Relaxed crystal structures

Cr2GaGeC (P-6m2), relaxed in LDA:
{"group": "P-6m2", "cell": {"a": 2.89, "c": 16.434}, "sites": [["Ga", "2i", "2/3", "1/3", 0.0741], ["Cr", "2h", "1/3", "2/3", 0.1942], ["C", "2g", 0, 0, 0.2537], ["Cr", "2i", "2/3", "1/3", 0.3176], ["Ge", "2h", "1/3", "2/3", 0.4266]]}

VCr4Ga2Ge2C3 (R3m), relaxed in LDA:
{"group": "R3m", "cell": {"a": 2.884, "c": 56.579}, "sites": [["Ga", "3a", 0, 0, 0.6883], ["Cr", "3a", 0, 0, 0.3898], ["C", "3a", 0, 0, 0.0739], ["Cr", "3a", 0, 0, 0.7591], ["Ge", "3a", 0, 0, 0.4575], ["Ge", "3a", 0, 0, 0.5002], ["Cr", "3a", 0, 0, 0.8659], ["C", "3a", 0, 0, 0.2168], ["V", "3a", 0, 0, 0.5716], ["C", "3a", 0, 0, 0.9266], ["Cr", "3a", 0, 0, 0.2768], ["Ga", "3a", 0, 0, 0.6452]]}
